Relaxed structures from a DFT study of the reaction NH3(g) → NH2* + H* (dissociative adsorption; NH2 goes to the Ga rest atom and H to the Ga adatom) at an adatom and the nearest rest atom (bare Ga and bare Ga) on clean GaN(0001)-2×2 with Ga adatoms

They can include metastable forms and reference structures, such as a clean host or a free molecule. Learned potentials proposed many of the starting structures, and made any amorphous part.

A slab (B3F9Ga51H12N49), relaxed in r2SCAN+rVV10 with the first 45 atoms held:
124
Lattice="11.0051 0 0 -5.5026 9.5307 0 0 0 27.5" pbc="T T F"
F 3.091 1.156 6
F 8.459 2.099 6
F -0.544 3.099 6
F -2.412 4.332 6
F 2.956 5.276 6
F 4.958 6.276 6
F 3.091 7.509 6
F -2.546 8.453 6
F -0.544 9.453 6
B 3.668 0 6.457
B -1.834 3.177 6.457
B 3.668 6.354 6.457
H 9.171 0 6.987
H 0.917 1.588 6.987
H 6.42 1.588 6.987
H 3.668 3.177 6.987
H 0.917 4.765 6.987
H 6.42 4.765 6.987
H -1.834 6.354 6.987
H -4.585 7.942 6.987
H 0.917 7.942 6.987
N 3.668 0 7.997
N 9.171 0 7.997
N 0.917 1.588 7.997
N 6.42 1.588 7.997
N -1.834 3.177 7.997
N 3.668 3.177 7.997
N 0.917 4.765 7.997
N 6.42 4.765 7.997
N -1.834 6.354 7.997
N 3.668 6.354 7.997
N -4.585 7.942 7.997
N 0.917 7.942 7.997
Ga 1.834 0 8.635
Ga 7.337 0 8.635
Ga -0.917 1.588 8.635
Ga 4.586 1.588 8.635
Ga 1.834 3.177 8.635
Ga 7.337 3.177 8.635
Ga -0.917 4.765 8.635
Ga 4.585 4.765 8.635
Ga -3.668 6.354 8.635
Ga 1.834 6.354 8.635
Ga -0.917 7.942 8.635
Ga 4.585 7.942 8.635
N 1.825 0.005 10.576
N -0.907 1.583 10.576
N 4.587 1.594 10.577
N 1.831 3.172 10.568
N 7.329 3.181 10.579
N -0.913 4.77 10.577
N 4.594 4.759 10.579
N 1.825 6.357 10.579
N 7.334 6.351 10.571
N -0.909 7.938 10.579
N 4.589 7.95 10.577
N 1.833 9.527 10.571
Ga 3.663 -0.001 11.209
Ga 9.174 0.006 11.226
Ga 6.42 1.59 11.22
Ga -1.832 3.172 11.209
Ga 3.664 3.179 11.225
Ga 0.92 4.762 11.225
Ga 6.419 4.764 11.247
Ga -1.833 6.355 11.22
Ga 3.668 6.353 11.204
Ga -4.582 7.948 11.225
Ga 0.917 7.941 11.247
Ga 0.917 1.587 11.252
N 9.173 3.167 13.15
N 3.666 6.351 13.146
N -1.844 9.528 13.15
N 9.172 0.01 13.159
N 0.918 1.59 13.203
N 6.424 1.587 13.155
N 3.657 3.18 13.159
N 0.925 4.757 13.159
N 6.42 4.766 13.213
N -1.838 6.358 13.155
N -4.577 7.948 13.159
N 0.918 7.943 13.213
Ga 7.356 0.027 13.817
Ga 4.581 1.587 13.791
Ga 10.079 1.59 13.848
Ga 7.358 3.15 13.811
Ga -0.916 4.761 13.791
Ga 4.551 4.764 13.811
Ga 1.849 6.323 13.811
Ga -3.655 6.384 13.817
Ga -0.951 7.947 13.812
Ga 4.586 7.944 13.791
Ga -3.662 9.524 13.848
Ga 1.838 3.184 13.853
N 4.585 1.588 15.669
N -0.918 4.765 15.669
N 4.585 7.942 15.669
N 7.35 0.023 15.79
N 10.069 1.589 15.8
N 1.843 3.192 15.803
N 7.351 3.153 15.786
N 4.558 4.765 15.786
N 1.848 6.329 15.786
N -3.656 6.377 15.79
N -0.945 7.943 15.786
N -3.659 9.515 15.8
Ga 6.419 4.764 16.099
Ga 0.916 7.941 16.099
Ga 0.917 1.588 16.343
Ga 3.676 0.02 16.526
Ga 6.402 1.589 16.529
Ga -1.82 3.194 16.525
Ga 3.676 3.156 16.524
Ga 0.895 4.762 16.525
Ga -1.825 6.338 16.53
Ga 3.677 6.369 16.53
Ga 6.398 7.946 16.525
Ga 3.682 9.514 16.525
Ga 4.624 1.588 18.182
Ga -0.936 4.799 18.182
Ga 4.566 7.909 18.182
N 0.917 1.589 18.357
H 0.466 0.736 18.694
H 1.881 1.626 18.693
H 0.403 2.406 18.692
